Relaxed structures: Mg4TiN4

The amount of C in Mg4TiN4 was varied, by putting it in place of one N atom in cells of 36, 18 and 9 atoms. In each cell the atoms and the lattice relaxed.

C substituting for N in Mg4TiN4 (P-43m), 6.25% C, spin-polarized, relaxed in PBE (VASP):
{"group": "R3m", "cell": {"a": 13.7, "c": 8.483}, "sites": [["C", "3a", 0, 0, 0.2659], ["Mg", "3a", 0, 0, 0.9984], ["Mg", "9b", 0.0016, 0.5008, 0.0034], ["Mg", "9b", 0.0862, 0.1724, 0.157], ["Mg", "9b", 0.1685, 0.0842, 0.8352], ["Mg", "18c", 0.0858, 0.4173, 0.1658], ["N", "9b", 0.0015, 0.5007, 0.2548], ["N", "9b", 0.0854, 0.1707, 0.9113], ["N", "9b", 0.166, 0.083, 0.5878], ["N", "18c", 0.0846, 0.4146, 0.9143], ["Ti", "3a", 0, 0, 0.5148], ["Ti", "9b", 0.1667, 0.3334, 0.8307]]}

C substituting for N in Mg4TiN4 (P-43m), 12.5% C, spin-polarized, relaxed in PBE (VASP):
18
Lattice="-4.9172 4.9172 -0.0771 0 4.8401 4.8401 -0.0771 4.9172 -4.9172" pbc="T T T"
Ti -2.565 7.405 -2.565
Mg -4.911 9.752 -2.568
C -1.353 6.193 -1.353
N -3.725 8.565 -1.333
Mg -0.053 4.893 -0.053
Mg -4.919 7.368 -0.079
Mg -2.528 9.759 -0.079
Mg -4.911 12.249 -0.071
Mg -2.491 4.834 0.006
N -3.725 11.013 1.115
N -1.256 3.648 1.192
N -3.672 6.144 1.168
N -1.304 8.512 1.168
Mg -4.919 9.759 2.312
Ti -2.462 7.302 2.378
N -3.672 8.512 3.536
N -1.259 6.099 3.581
Mg -0.026 4.866 4.814

C substituting for N in Mg4TiN4 (P-43m), 25% C, spin-polarized, relaxed in PBE (VASP):
9
Lattice="4.9116 -0.0756 0.0756 0.0756 -0.0756 4.9116 0.0756 -4.9116 0.0756" pbc="T T T"
Mg 0.12 -2.434 0.12
Mg 2.434 -0.12 0.12
N 1.315 -3.703 1.315
N 3.703 -1.315 1.315
Mg 0.12 -0.12 2.434
Ti 2.495 -2.495 2.495
C 3.72 -3.72 3.72
N 1.315 -1.315 3.703
Mg 5.028 -5.028 5.028
